Relaxed structures from a DFT study of the reaction O-H* + B2H6 → O-B2H5* + H2 (first ligand exchange) on α-cristobalite SiO2(101) with 4.9 single silanols per nm²

They can include metastable forms and reference structures, such as a clean host or a free molecule. Learned potentials proposed many of the starting structures, and made any amorphous part.

A slab (B2H20O64Si32), relaxed in r2SCAN+rVV10 with the first 40 atoms held:
118
Lattice="12.8567 0 0 -2.0524 12.6918 0 0 0 25" pbc="T T F"
H 7.08 2.814 6
H 3.353 5.987 6
H -0.375 9.16 6
H 8.755 12.333 6
H 1.73 0.184 6.474
H 10.859 3.357 6.474
H 7.132 6.53 6.474
H 3.405 9.703 6.474
O 5.86 1.102 7.332
O 2.133 4.275 7.332
O 11.262 7.448 7.332
O 7.535 10.621 7.332
Si 6.589 2.542 7.355
Si 2.862 5.715 7.355
Si -0.866 8.888 7.355
Si 8.264 12.061 7.355
Si 2.254 0.294 7.843
O 9.266 0.518 7.774
Si 11.383 3.467 7.843
O 5.539 3.691 7.774
Si 7.656 6.64 7.843
O 1.812 6.864 7.774
Si 3.929 9.813 7.843
O 10.942 10.037 7.774
O 0 2.816 7.898
O 9.129 5.989 7.898
O 5.402 9.162 7.898
O 1.675 12.335 7.898
Si 5.232 0.017 8.345
O 2.383 1.84 8.29
Si 1.505 3.19 8.345
O 11.512 5.013 8.29
Si 10.634 6.363 8.345
O 7.785 8.186 8.29
Si 6.907 9.536 8.345
O 4.058 11.358 8.29
O 7.806 2.577 8.414
O 4.078 5.75 8.414
O 0.351 8.923 8.414
O 9.48 12.096 8.414
Si 10.776 11.238 8.85
Si 9.107 1.719 8.853
O 10.408 2.677 8.863
Si 5.378 4.893 8.854
O 6.68 5.848 8.863
Si 1.65 8.065 8.853
O 2.952 9.022 8.864
O -0.774 12.189 8.866
O 5.24 0.631 9.842
O 1.523 3.835 9.821
O 10.663 7.011 9.82
O 6.936 10.182 9.82
O 10.543 10.66 10.339
O 8.931 1.148 10.353
O 5.194 4.33 10.358
O 1.462 7.489 10.351
O 0.103 2.151 11.248
O 9.208 5.342 11.224
O 5.46 8.526 11.222
Si 4.597 0.414 11.306
Si 0.861 3.582 11.265
Si 9.988 6.76 11.257
Si 6.257 9.937 11.257
O 1.718 11.71 11.305
O 3.606 1.643 11.648
O -0.171 4.779 11.604
O 8.964 7.962 11.591
O 5.248 11.151 11.589
Si 9.408 1.364 11.888
Si 5.675 4.552 11.891
Si 1.931 7.692 11.889
Si 11.039 10.848 11.867
O -0.351 10.201 12.045
O 10.88 0.756 12.142
O 7.145 3.938 12.138
O 3.408 7.098 12.137
O 9.522 2.931 12.26
O 5.793 6.119 12.262
O 2.033 9.259 12.273
O -1.668 12.407 12.256
O 5.761 0.407 12.428
Si 12.432 1.109 12.382
O 2.029 3.629 12.38
Si 8.694 4.31 12.372
O 11.146 6.779 12.387
Si 4.952 7.492 12.369
O 7.413 9.943 12.388
Si 1.172 10.617 12.363
Si -0.395 5.909 12.745
Si 8.729 9.075 12.745
O 8.349 0.589 12.828
Si 3.353 2.787 12.768
O 4.626 3.78 12.849
O 0.883 6.897 12.831
O 10.001 10.071 12.836
Si 5.051 12.252 12.764
O -0.183 1.777 13.847
O 8.924 5.007 13.828
O 5.172 8.199 13.823
O 1.316 11.281 13.839
H 0.728 1.753 14.174
O 2.959 2.137 14.205
H 9.825 4.953 14.175
O -0.756 5.204 14.167
H 6.071 8.153 14.177
O 8.378 8.343 14.156
H 4.997 10.564 14.229
O 4.844 11.515 14.193
H 8.732 7.458 14.3
H -0.33 4.367 14.378
H 3.516 1.465 14.612
B 1.801 10.819 15.038
H 2.159 9.691 15.188
H 2.784 11.637 15.543
H 0.945 11.139 16.068
H 3.58 0.369 16.247
B 1.889 11.935 16.405
H 2.294 11.552 17.452

A slab (B2H20O64Si32), relaxed in r2SCAN+rVV10 with the first 40 atoms held:
118
Lattice="12.8567 0 0 -2.0524 12.6918 0 0 0 25" pbc="T T F"
H 7.08 2.814 6
H 3.353 5.987 6
H -0.375 9.16 6
H 8.755 12.333 6
H 1.73 0.184 6.474
H 10.859 3.357 6.474
H 7.132 6.53 6.474
H 3.405 9.703 6.474
O 5.86 1.102 7.332
O 2.133 4.275 7.332
O 11.262 7.448 7.332
O 7.535 10.621 7.332
Si 6.589 2.542 7.355
Si 2.862 5.715 7.355
Si -0.866 8.888 7.355
Si 8.264 12.061 7.355
Si 2.254 0.294 7.843
O 9.266 0.518 7.774
Si 11.383 3.467 7.843
O 5.539 3.691 7.774
Si 7.656 6.64 7.843
O 1.812 6.864 7.774
Si 3.929 9.813 7.843
O 10.942 10.037 7.774
O 0 2.816 7.898
O 9.129 5.989 7.898
O 5.402 9.162 7.898
O 1.675 12.335 7.898
Si 5.232 0.017 8.345
O 2.383 1.84 8.29
Si 1.505 3.19 8.345
O 11.512 5.013 8.29
Si 10.634 6.363 8.345
O 7.785 8.186 8.29
Si 6.907 9.536 8.345
O 4.058 11.358 8.29
O 7.806 2.577 8.414
O 4.078 5.75 8.414
O 0.351 8.923 8.414
O 9.48 12.096 8.414
Si 1.648 8.062 8.847
Si 9.108 1.72 8.85
O 10.408 2.678 8.863
Si 5.379 4.893 8.852
O 6.677 5.853 8.863
O 2.952 9.019 8.866
Si 10.779 11.236 8.854
O -0.774 12.191 8.864
O 5.233 0.642 9.83
O 1.531 3.838 9.823
O 10.664 7.024 9.814
O 6.896 10.19 9.823
O 1.451 7.437 10.322
O 10.581 10.655 10.348
O 8.941 1.145 10.35
O 5.212 4.321 10.355
O 9.198 5.385 11.225
Si 4.604 0.475 11.303
O 0.137 2.171 11.272
Si 0.885 3.606 11.281
Si 9.996 6.792 11.257
O 5.492 8.585 11.335
Si 6.281 10.003 11.298
O 1.739 11.775 11.395
O 3.616 1.711 11.612
O -0.148 4.802 11.619
O 8.985 8.004 11.593
O 5.277 11.211 11.668
Si 1.947 7.677 11.842
Si 9.463 1.395 11.866
Si 5.713 4.545 11.88
Si -1.755 10.851 11.872
O 10.922 0.76 12.107
O 7.179 3.929 12.13
O 3.424 7.048 12.054
O 2.1 9.252 12.129
O -0.287 10.213 12.063
O 9.588 2.968 12.2
O 5.84 6.125 12.22
O -1.619 12.416 12.24
Si 4.944 7.45 12.335
O 5.811 0.539 12.375
Si 12.471 1.107 12.385
O 2.049 3.663 12.404
Si 8.727 4.322 12.36
O 11.157 6.799 12.381
O 7.478 10.025 12.377
Si 1.249 10.596 12.389
Si -0.377 5.944 12.749
Si 8.766 9.122 12.747
O 8.411 0.659 12.847
Si 3.38 2.822 12.771
O 0.902 6.932 12.821
Si 5.075 12.383 12.768
O 4.657 3.81 12.855
O 10.065 10.078 12.85
O 8.954 4.982 13.829
O -0.178 1.74 13.866
O 5.082 8.059 13.881
O 1.5 11.099 13.915
O 8.35 8.405 14.148
H 0.716 1.692 14.229
O 3.036 2.123 14.196
H 9.854 4.934 14.18
O -0.745 5.274 14.184
H 5.962 8.271 14.225
O 4.836 11.698 14.226
H 8.751 7.558 14.367
H -0.194 4.561 14.516
H 1.78 10.407 14.528
H 3.672 1.509 14.58
H 3.103 8.855 14.732
H 3.474 6.883 15.023
B 3.897 8.008 15.08
H 5.473 0.42 15.173
B 3.994 12.054 15.225
H 4.52 8.286 16.068
H 3.868 11.316 16.154
